Relaxed point defects in LiInSiO4 (Pnma)

Each is one defect in a periodic cell, named by the atoms that it adds and removes. Nearby atoms may have rearranged, and its site needn't be the most stable one. Unless it was free, the lattice is the bulk crystal's, which may come from another functional.

In in place of one O atom (In17Li16O63Si16, charge -1), loosely relaxed in r2SCAN:
112
Lattice="0 -6.073 -9.6924 0 6.073 -9.6924 10.4929 -6.073 0" pbc="T T T"
O 1.709 -0.332 -18.244
Si 0.929 -1.51 -17.397
Li 5.206 -3.027 -16.981
Si 9.542 -4.556 -16.538
O 8.663 -5.823 -15.834
O 8.666 -3.287 -15.835
O 6.274 -1.538 -15.756
O 1.048 -1.392 -15.787
O 3.493 -3.285 -15.671
O 5.743 -4.556 -15.611
In 1.24 1.513 -15.119
Si 4.266 -4.556 -14.941
In 2.932 -1.496 -14.671
Li 9.874 -6.272 -14.369
In 7.452 -4.553 -14.435
Li 9.887 -2.828 -14.382
Si 6.168 -1.513 -14.153
O 4.693 -1.595 -13.497
O 6.978 -6.344 -13.417
O 6.977 -2.766 -13.416
O 4.237 -4.555 -13.34
O 9.279 -4.555 -13.289
O 1.599 -2.931 -13.292
O 9.903 -7.624 -13.104
O 1.897 -0.499 -13.081
Si 0.921 -1.652 -12.49
In 2.336 1.518 -12.464
Li 5.244 -6.091 -12.171
In 2.36 -4.555 -12.217
Li 5.244 -3.019 -12.17
Li 5.228 0.031 -12.151
In 8.113 -7.597 -11.952
In 8.114 -1.513 -11.953
Si 9.539 -4.554 -11.707
O 0.575 1.518 -11.186
O 0.564 -4.555 -11.062
O 8.772 -9.365 -10.983
O 8.793 -5.833 -10.95
O 8.794 -3.276 -10.95
O 6.234 -7.594 -10.917
O 3.59 -5.827 -10.853
O 3.589 -3.284 -10.853
O 0.947 -1.614 -10.889
O 6.235 -1.517 -10.917
O 3.517 0.26 -10.868
O 3.518 2.776 -10.87
O 0.948 4.649 -10.89
O 5.896 -4.556 -10.85
O 5.798 1.517 -10.704
Si 4.421 -4.555 -10.185
Si 4.281 1.518 -10.119
In 2.874 -1.48 -9.886
Li 0.015 -6.066 -9.688
Li 10.486 -6.082 -9.71
Li 0.015 -3.046 -9.687
Li 10.487 -3.029 -9.71
In 7.581 -4.555 -9.562
In 7.562 1.518 -9.562
Si 6.127 -7.599 -9.315
Si 6.127 -1.511 -9.315
O 4.633 -7.607 -8.7
O 4.634 -1.503 -8.7
O 6.915 -8.853 -8.576
O 6.922 -6.33 -8.59
O 4.447 -4.555 -8.581
O 6.923 -2.781 -8.589
O 1.707 -2.706 -8.55
O 6.915 -0.257 -8.576
O 9.397 -10.629 -8.464
O 9.457 -4.555 -8.486
O 4.194 1.518 -8.509
O 1.651 -0.208 -8.402
O 1.651 3.242 -8.404
O 9.901 -7.592 -8.282
O 9.902 -1.518 -8.282
In 2.542 -4.555 -7.664
Si 0.927 -1.528 -7.703
In 2.33 1.518 -7.414
Li 5.206 -0.01 -7.289
In 8.117 -7.576 -7.178
Li 5.332 -6.075 -7.232
Li 5.333 -3.035 -7.231
In 8.118 -1.534 -7.178
Si 9.57 -4.555 -6.884
O 0.567 1.518 -6.243
O 8.814 -5.833 -6.143
O 8.815 -3.276 -6.143
O 1.044 -1.649 -6.093
O 6.274 -1.501 -6.063
O 3.492 0.248 -5.979
O 3.872 -5.927 -5.909
O 5.98 -4.556 -5.927
O 3.871 -3.184 -5.91
Si 4.487 -4.555 -5.24
In 2.931 -1.543 -4.979
Li 0.02 0.091 -4.83
Li 0.021 2.95 -4.834
In 7.638 -4.555 -4.695
Si 6.168 -1.524 -4.46
O 4.693 -1.442 -3.805
O 6.953 -6.327 -3.717
O 6.954 -2.782 -3.717
O 4.417 -4.555 -3.621
O 9.484 -4.555 -3.618
O 1.6 -0.107 -3.6
O 9.903 -7.559 -3.413
O 1.895 -2.54 -3.391
Si 0.921 -1.386 -2.798
Li 5.228 -3.068 -2.46
Si 9.57 -4.555 -2.009
O 8.772 -5.819 -1.291
In 2.875 -1.559 -0.195

In in place of one O atom (In17Li16O63Si16, charge +2, atomic moments summing to 0.8 μB), loosely relaxed in r2SCAN:
112
Lattice="0 -6.073 -9.6924 0 6.073 -9.6924 10.4929 -6.073 0" pbc="T T T"
O 1.793 -0.422 -18.034
Si 0.935 -1.632 -17.332
Li 5.267 -3.019 -16.929
Si 9.61 -4.585 -16.508
O 8.767 -5.841 -15.855
O 8.829 -3.299 -15.799
O 0.58 1.427 -15.835
O 1.026 -1.694 -15.728
O 6.178 -1.556 -15.721
O 3.568 0.234 -15.654
O 5.856 -4.57 -15.566
O 3.589 -3.292 -15.648
Si 4.373 -4.574 -14.917
In 2.901 -1.521 -14.648
Li 10.395 -8.99 -14.459
Li 0.01 0.017 -14.506
In 7.61 -4.555 -14.402
Si 6.134 -1.542 -14.107
O 6.93 -6.329 -13.458
O 4.649 -1.541 -13.47
O 6.944 -2.802 -13.4
O 6.944 -0.279 -13.391
O 4.289 -4.576 -13.318
O 9.469 -4.63 -13.32
O 9.938 -7.586 -13.199
O 1.7 -2.806 -13.203
O 1.72 -0.253 -13.249
Si 0.926 -1.508 -12.521
In 2.435 -4.576 -12.263
In 8.132 -7.579 -12.154
In 2.394 1.515 -12.248
Li 5.265 -6.093 -12.126
Li 5.274 -3.074 -12.104
Li 5.247 -0.004 -12.127
In 8.142 -1.535 -11.975
Si 9.585 -4.611 -11.723
O 0.616 -4.542 -11.079
O 0.601 1.533 -11.12
O 8.871 -5.926 -10.958
O 8.779 -3.349 -11.016
O 8.855 -9.259 -10.946
O 6.316 -7.606 -10.942
O 6.301 -1.531 -10.887
O 0.953 -1.435 -10.91
O 1.017 4.542 -10.877
O 3.566 -5.853 -10.807
O 5.843 -4.586 -10.774
O 3.573 -3.325 -10.807
O 3.597 0.268 -10.809
O 5.893 1.539 -10.774
O 3.586 2.791 -10.816
Si 4.371 -4.589 -10.077
Si 4.413 1.536 -10.116
In 2.92 -7.615 -9.809
In 2.979 -1.478 -9.781
Li 0.33 0.163 -9.816
Li 10.483 -3.056 -9.711
Li 10.476 -0.211 -9.726
Li 8.891 -7.507 -9.638
In 7.561 -4.539 -9.608
In 7.612 1.484 -9.562
Si 6.202 -7.609 -9.341
In 0.829 -3.302 -9.264
Si 6.215 -1.522 -9.282
O 4.732 -7.643 -8.681
O 7.101 -8.832 -8.623
O 7.066 -6.382 -8.632
O 6.996 -2.79 -8.552
O 4.731 -1.51 -8.636
O 7.011 -0.257 -8.559
O 4.382 -4.606 -8.474
O 9.399 -4.546 -8.523
O 4.415 1.541 -8.505
O 9.546 -10.566 -8.446
O 1.809 -0.187 -8.373
O 1.638 3.14 -8.403
O 9.94 -1.542 -8.29
O 9.942 -7.36 -8.107
In 2.584 1.577 -7.457
In 2.384 -4.613 -7.391
Li 5.227 -6.073 -7.28
Li 5.26 -3.061 -7.278
Si 0.717 -0.701 -7.263
Li 5.355 -0.014 -7.25
In 8.182 -1.562 -7.136
In 8.043 -7.649 -7
Si 9.44 -4.64 -6.935
O 0.475 0.862 -6.546
O 8.597 -5.809 -6.127
O 8.979 -3.314 -6.109
O 6.286 -1.548 -6.101
O 3.574 -3.298 -5.973
O 1.096 -1.635 -6.042
O 3.562 0.251 -5.963
O 5.843 -4.569 -5.862
Si 4.346 -4.563 -5.235
In 2.919 -1.548 -4.959
Li 0.094 -3.084 -4.853
In 7.562 -4.573 -4.67
Li 10.343 -6.044 -4.568
Si 6.154 -1.525 -4.507
O 6.953 -2.786 -3.766
O 4.68 -1.531 -3.844
O 4.261 -4.557 -3.627
O 9.483 -4.518 -3.599
O 1.72 -2.784 -3.528
O 1.685 -0.241 -3.531
O 9.92 -7.586 -3.408
Si 0.936 -1.529 -2.789
Li 5.248 -3.033 -2.46
Si 9.582 -4.491 -1.991
O 8.82 -5.777 -1.28

In in place of one O atom (In17Li16O63Si16, charge +4, atomic moments summing to 0.6 μB), loosely relaxed in r2SCAN:
112
Lattice="0 -6.073 -9.6924 0 6.073 -9.6924 10.4929 -6.073 0" pbc="T T T"
O 1.739 -0.355 -18.035
Si 0.932 -1.612 -17.317
Li 5.281 -3.049 -16.948
Si 9.61 -4.6 -16.52
O 0.626 1.474 -15.946
O 8.835 -5.866 -15.826
O 8.836 -3.324 -15.809
O 1.021 -1.658 -15.71
O 6.155 -1.559 -15.725
O 5.855 -4.584 -15.55
O 3.575 -3.309 -15.637
O 3.579 0.207 -15.626
Si 4.369 -4.582 -14.903
In 2.906 -1.55 -14.63
Li 0.007 0.003 -14.467
Li 10.365 -8.984 -14.431
In 7.614 -4.581 -14.387
Si 6.123 -1.551 -14.109
O 6.967 -6.342 -13.416
O 9.508 -4.582 -13.352
O 6.942 -2.812 -13.409
O 4.647 -1.551 -13.448
O 6.935 -0.28 -13.41
O 4.276 -4.578 -13.3
O 1.706 -2.823 -13.187
O 1.737 -0.27 -13.195
O 9.95 -7.601 -13.072
Si 0.962 -1.534 -12.485
In 2.401 -4.612 -12.286
In 2.418 1.553 -12.294
Li 5.244 -6.11 -12.124
Li 5.273 -3.096 -12.14
Li 5.271 0.022 -12.147
In 8.134 -7.597 -12.036
In 8.118 -1.535 -12.001
Si 9.597 -4.564 -11.751
O 0.618 1.556 -11.153
O 0.593 -4.595 -11.089
O 8.819 -5.842 -11.011
O 8.801 -3.303 -11.014
O 8.94 -9.32 -10.898
O 6.295 -7.64 -10.941
O 6.275 -1.549 -10.866
O 1.019 4.54 -10.883
O 3.511 -5.845 -10.814
O 1.077 -1.513 -10.838
O 3.568 0.299 -10.823
O 5.877 1.526 -10.782
O 3.588 2.815 -10.83
O 5.74 -4.551 -10.731
O 3.427 -3.317 -10.736
Si 4.263 -4.586 -10.057
Si 4.399 1.562 -10.125
Li 0.703 0.22 -9.91
In 2.915 -7.61 -9.801
In 3.108 -1.466 -9.847
Li 0.012 3.086 -9.772
In 7.494 -4.432 -9.677
Li 10.473 -0.221 -9.732
In 7.569 1.475 -9.568
In 0.297 -3.118 -9.493
Si 6.213 -7.615 -9.339
Li 8.949 -6.445 -9.266
Si 6.223 -1.514 -9.261
O 4.733 -7.561 -8.685
O 7.121 -6.382 -8.677
O 6.998 -8.883 -8.572
O 9.352 -4.695 -8.567
O 4.735 -1.519 -8.603
O 9.509 -10.613 -8.459
O 6.983 -2.787 -8.517
O 7.016 -0.258 -8.537
O 4.384 1.543 -8.515
O 4.208 -4.573 -8.449
O 1.897 -0.349 -8.421
O 1.683 3.175 -8.382
O 9.941 -1.578 -8.289
O 10.008 -7.49 -8.166
In 2.584 1.558 -7.445
In 2.398 -4.663 -7.33
Si 0.781 -0.79 -7.301
Li 5.196 -6.135 -7.242
Li 5.278 -3.046 -7.234
Li 5.376 -0.018 -7.207
In 8.202 -1.572 -7.116
In 8.006 -7.715 -7.005
Si 9.455 -4.714 -6.971
O 0.53 0.8 -6.672
O 9.008 -3.383 -6.158
O 8.674 -5.903 -6.134
O 1.135 -1.696 -6.065
O 6.329 -1.554 -6.076
O 3.559 -3.33 -5.987
O 3.553 0.246 -5.963
O 5.851 -4.574 -5.893
Si 4.367 -4.575 -5.236
In 2.944 -1.556 -4.953
Li 0.072 -3.072 -4.837
In 7.57 -4.587 -4.707
Li 10.325 -6.096 -4.592
Si 6.203 -1.534 -4.476
O 4.711 -1.541 -3.843
O 7.011 -2.798 -3.745
O 4.294 -4.55 -3.631
O 9.475 -4.545 -3.632
O 1.663 -0.252 -3.565
O 1.721 -2.781 -3.549
O 9.914 -7.602 -3.411
Si 0.929 -1.536 -2.798
Li 5.272 -3.023 -2.46
Si 9.566 -4.577 -2.033
O 8.777 -5.813 -1.292

In in place of one Li atom (In17Li15O64Si16, charge +2), relaxed in r2SCAN:
112
Lattice="0 -6.073 -9.6924 0 6.073 -9.6924 10.4929 -6.073 0" pbc="T T T"
O 1.701 -0.273 -18.058
Si 0.975 -1.598 -17.286
Li 5.256 -3.018 -16.944
Si 9.573 -4.571 -16.554
O 0.582 1.482 -15.969
O 8.788 -5.846 -15.86
O 8.793 -3.298 -15.869
O 6.255 -1.51 -15.775
O 1.025 -1.558 -15.702
O 5.833 -4.551 -15.58
O 3.547 -3.289 -15.646
O 3.525 0.25 -15.644
Si 4.35 -4.552 -14.926
In 2.909 -1.526 -14.622
Li 0 -0.011 -14.51
In 7.593 -4.562 -14.429
Si 6.164 -1.512 -14.172
O 4.682 -1.509 -13.513
O 6.929 -6.32 -13.435
O 9.478 -4.541 -13.355
O 6.941 -2.792 -13.447
O 4.276 -4.555 -13.317
O 1.688 -2.798 -13.212
O 1.685 -0.265 -13.236
O 9.902 -7.607 -13.118
Si 0.903 -1.522 -12.487
In 2.409 -4.54 -12.269
In 2.351 1.496 -12.252
Li 5.259 -6.064 -12.124
Li 5.251 -3.043 -12.12
Li 5.23 -0.01 -12.134
In 8.104 -7.55 -12.019
In 8.101 -1.563 -12.045
Si 9.573 -4.545 -11.748
O 0.535 -4.549 -11.125
O 0.576 1.524 -11.111
O 8.752 -9.337 -10.998
O 8.782 -5.805 -11.011
O 8.812 -3.269 -10.996
O 6.245 -7.592 -10.908
O 0.988 -1.523 -10.88
O 6.267 -1.527 -10.935
O 1.016 4.59 -10.889
O 3.485 -5.819 -10.775
O 3.532 -3.294 -10.81
O 3.518 0.234 -10.818
O 3.527 2.766 -10.821
O 5.803 -4.576 -10.697
O 5.791 1.498 -10.746
Si 4.312 -4.556 -10.06
Si 4.305 1.491 -10.087
In 2.984 -7.641 -9.804
In 2.888 -1.528 -9.804
Li 10.43 -8.908 -9.726
Li -0.001 -0.003 -9.696
Li 0.058 2.832 -9.66
In 7.603 -4.548 -9.585
In 7.506 1.566 -9.586
Si 6.186 -7.566 -9.303
Si 6.179 -1.518 -9.329
O 4.688 -1.499 -8.693
O 6.963 -8.841 -8.568
O 4.7 -7.572 -8.644
O 6.973 -6.309 -8.571
O 6.959 -2.781 -8.58
O 7.006 -0.255 -8.615
O 9.475 -10.664 -8.501
O 9.503 -4.551 -8.509
O 4.224 -4.547 -8.455
O 4.246 1.517 -8.481
O 1.679 -2.806 -8.394
O 1.709 -0.27 -8.378
O 1.739 3.262 -8.392
O 9.916 -7.599 -8.278
O 9.956 -1.527 -8.266
Si 0.919 -1.529 -7.642
In 2.387 1.475 -7.37
Li 5.261 -6.064 -7.256
In 2.39 -4.511 -7.345
Li 5.238 -3.031 -7.27
Li 5.233 -0.009 -7.266
In 8.139 -7.57 -7.137
In 8.082 -1.536 -7.121
Si 9.588 -4.552 -6.902
O 0.589 1.533 -6.272
O 8.806 -5.81 -6.153
O 8.803 -3.277 -6.178
O 6.215 -1.519 -6.072
O 1.013 -1.534 -6.035
O 3.562 0.246 -5.954
O 5.809 -4.565 -5.877
O 3.55 -3.282 -5.943
Si 4.327 -4.563 -5.218
In 2.898 -1.513 -4.961
Li 10.491 -6.063 -4.879
In 7.582 -4.548 -4.768
Li -0.001 -3.037 -4.849
Li 10.492 -3.037 -4.849
Si 6.141 -1.523 -4.464
O 4.657 -1.524 -3.81
O 6.966 -6.325 -3.745
O 9.466 -4.517 -3.688
O 6.944 -2.785 -3.744
O 4.235 -4.564 -3.615
O 1.698 -2.777 -3.52
O 1.702 -0.228 -3.531
O 9.909 -7.557 -3.421
Si 0.918 -1.504 -2.836
Li 5.234 -3.056 -2.446
Si 9.516 -4.477 -2.104
O 8.79 -5.802 -1.331
In -0.001 -0.001 -0.003

In in place of one Li atom (In17Li15O64Si16, charge +1, atomic moments summing to 0.7 μB), loosely relaxed in r2SCAN:
112
Lattice="0 -6.073 -9.6924 0 6.073 -9.6924 10.4929 -6.073 0" pbc="T T T"
O 1.728 -0.305 -18.031
Si 0.975 -1.617 -17.27
Li 5.257 -3.018 -16.949
Si 9.566 -4.557 -16.547
O 0.576 1.488 -15.956
O 8.786 -5.834 -15.846
O 8.795 -3.285 -15.845
O 6.247 -1.512 -15.771
O 1.023 -1.569 -15.685
O 5.834 -4.549 -15.584
O 3.55 -3.293 -15.649
O 3.533 0.248 -15.643
Si 4.352 -4.554 -14.928
In 2.909 -1.524 -14.625
Li 0.003 -0.008 -14.514
In 7.593 -4.555 -14.423
Si 6.163 -1.514 -14.167
O 4.681 -1.513 -13.506
O 6.923 -6.317 -13.431
O 6.942 -2.79 -13.436
O 4.279 -4.557 -13.32
O 9.481 -4.542 -13.347
O 1.695 -2.788 -13.219
O 1.685 -0.255 -13.232
O 9.905 -7.597 -13.125
Si 0.905 -1.519 -12.491
In 2.398 -4.542 -12.272
In 2.353 1.505 -12.249
Li 5.255 -6.065 -12.123
Li 5.255 -3.042 -12.119
Li 5.234 -0.009 -12.132
In 8.106 -7.545 -12.018
In 8.111 -1.546 -12.033
Si 9.576 -4.545 -11.741
O 0.535 -4.521 -11.147
O 0.576 1.519 -11.101
O 8.763 -9.315 -11.005
O 8.783 -5.804 -11.006
O 8.809 -3.272 -10.992
O 6.24 -7.588 -10.907
O 0.988 -1.517 -10.884
O 6.257 -1.531 -10.929
O 1.029 4.553 -10.901
O 3.494 -5.813 -10.783
O 3.544 -3.288 -10.815
O 3.523 0.231 -10.819
O 5.794 1.498 -10.753
O 3.535 2.762 -10.825
O 5.807 -4.578 -10.708
Si 4.318 -4.554 -10.066
Si 4.311 1.49 -10.09
In 2.978 -7.642 -9.806
In 2.891 -1.53 -9.809
Li 10.434 -8.918 -9.734
Li -0.001 -0.002 -9.696
In 10.49 -0.002 -9.695
Li 0.056 2.842 -9.653
In 7.601 -4.544 -9.58
In 7.513 1.568 -9.583
Si 6.18 -7.565 -9.3
Si 6.173 -1.52 -9.324
O 4.684 -1.497 -8.681
O 6.956 -8.836 -8.565
O 4.697 -7.572 -8.637
O 6.968 -6.306 -8.571
O 6.947 -2.786 -8.574
O 6.997 -0.261 -8.607
O 9.463 -10.627 -8.489
O 9.503 -4.558 -8.505
O 4.234 -4.543 -8.46
O 4.251 1.514 -8.483
O 1.681 -2.803 -8.397
O 1.709 -0.27 -8.383
O 1.729 3.241 -8.385
O 9.915 -7.594 -8.288
O 9.956 -1.555 -8.242
Si 0.916 -1.53 -7.649
In 2.38 -4.53 -7.356
In 2.386 1.471 -7.372
Li 5.257 -6.065 -7.258
Li 5.235 -3.032 -7.27
Li 5.236 -0.009 -7.266
In 8.137 -7.579 -7.141
In 8.092 -1.533 -7.118
Si 9.586 -4.555 -6.898
O 0.587 1.523 -6.264
O 8.806 -5.819 -6.157
O 8.796 -3.287 -6.169
O 6.212 -1.518 -6.069
O 3.549 -3.285 -5.954
O 1.01 -1.532 -6.043
O 3.567 0.243 -5.959
O 5.81 -4.562 -5.884
Si 4.327 -4.561 -5.223
In 2.899 -1.52 -4.968
Li 10.489 -6.066 -4.875
In 7.581 -4.55 -4.764
Li -0.001 -3.037 -4.849
Li 10.492 -3.037 -4.848
Si 6.139 -1.521 -4.462
O 4.657 -1.526 -3.805
O 6.958 -6.324 -3.747
O 9.468 -4.505 -3.705
O 6.941 -2.782 -3.741
O 4.243 -4.562 -3.619
O 1.696 -2.789 -3.546
O 1.705 -0.241 -3.544
O 9.915 -7.562 -3.434
Si 0.924 -1.518 -2.843
Li 5.233 -3.056 -2.441
Si 9.517 -4.458 -2.12
O 8.761 -5.769 -1.36

In in place of one Si atom (In17Li16O64Si15, charge -1), loosely relaxed in r2SCAN:
112
Lattice="0 -6.073 -9.6924 0 6.073 -9.6924 10.4929 -6.073 0" pbc="T T T"
O 1.638 -0.229 -18.109
Si 0.881 -1.5 -17.348
Li 5.239 -3.019 -16.943
Si 9.565 -4.555 -16.573
O 3.495 0.079 -15.877
O 0.558 1.518 -15.933
O 8.776 -5.823 -15.845
O 8.776 -3.288 -15.845
O 6.269 -1.54 -15.765
O 0.933 -1.509 -15.742
O 3.54 -3.291 -15.641
O 5.819 -4.554 -15.537
Si 4.321 -4.555 -14.915
In 2.865 -1.506 -14.709
Li 0.013 -3.018 -14.564
Li 0.002 0.006 -14.546
Li 0.002 3.029 -14.546
In 7.594 -4.557 -14.419
Si 6.161 -1.511 -14.163
O 4.662 -1.487 -13.545
O 6.932 -6.332 -13.41
O 6.935 -2.779 -13.412
O 4.236 -4.556 -13.309
O 9.466 -4.556 -13.334
O 1.697 -2.777 -13.252
O 1.698 -0.234 -13.229
O 9.915 -7.585 -13.128
O 4.291 1.515 -12.861
Si 0.923 -1.51 -12.505
In 2.347 -4.556 -12.258
Li 5.235 -6.088 -12.129
Li 5.235 -3.022 -12.13
In 2.346 1.518 -12.134
In 8.13 -7.598 -12.005
In 8.131 -1.514 -12.005
Li 5.232 0.008 -12.026
Si 9.549 -4.556 -11.728
O 0.575 -4.556 -11.111
O 0.543 1.517 -11.077
O 8.79 -9.364 -11.002
O 8.769 -5.824 -11
O 8.769 -3.287 -11
O 6.253 -7.625 -10.928
O 1.01 -1.521 -10.9
O 6.254 -1.487 -10.93
O 1.011 4.555 -10.899
O 3.545 -5.826 -10.841
O 3.545 -3.283 -10.844
O 5.827 -4.555 -10.74
O 3.498 0.244 -10.663
O 3.5 2.792 -10.664
O 5.811 1.517 -10.601
Si 4.33 -4.554 -10.113
Si 4.311 1.518 -9.99
In 2.877 -7.555 -9.768
In 2.876 -1.557 -9.768
Li 10.49 -9.113 -9.695
Li 10.485 -6.081 -9.691
Li 10.486 -3.031 -9.691
In 7.59 -4.556 -9.554
In 7.612 1.518 -9.548
Si 6.173 -7.607 -9.319
Si 6.173 -1.503 -9.321
O 4.686 -7.585 -8.684
O 4.686 -1.525 -8.686
O 6.954 -8.861 -8.565
O 6.97 -6.342 -8.609
O 6.969 -2.769 -8.61
O 6.953 -0.251 -8.566
O 9.481 -10.629 -8.488
O 4.237 -4.552 -8.52
O 9.504 -4.556 -8.503
O 1.638 -2.811 -8.416
O 1.684 -0.269 -8.361
O 4.258 1.519 -8.379
O 1.683 3.303 -8.361
O 9.889 -7.597 -8.317
O 9.889 -1.515 -8.317
Si 0.881 -1.539 -7.656
In 2.381 -4.557 -7.36
In 2.37 1.517 -7.388
Li 5.24 -6.054 -7.317
Li 5.231 -3.073 -7.334
In 8.132 -7.574 -7.151
In 8.131 -1.538 -7.15
Li 5.241 -0.022 -7.25
Si 9.627 -4.556 -6.899
O 0.621 1.517 -6.25
O 8.887 -5.845 -6.164
O 6.155 -4.555 -6.199
O 8.888 -3.267 -6.164
O 3.492 -3.113 -6.188
O 0.932 -1.529 -6.05
O 6.272 -1.494 -6.071
O 3.541 0.254 -5.95
In 4.488 -4.551 -5.096
In 2.863 -1.529 -5.016
Li 0.014 -0.021 -4.871
In 7.673 -4.555 -4.794
Si 6.162 -1.527 -4.47
O 4.662 -1.556 -3.855
O 6.95 -6.308 -3.755
O 6.951 -2.803 -3.755
O 9.498 -4.556 -3.653
O 1.698 -0.261 -3.559
O 1.698 -2.805 -3.537
O 9.916 -7.599 -3.436
Si 0.924 -1.529 -2.812
Li 5.232 -3.049 -2.333
Si 9.573 -4.555 -2.048
O 8.789 -5.82 -1.31
Li 10.49 -6.073 -0.003
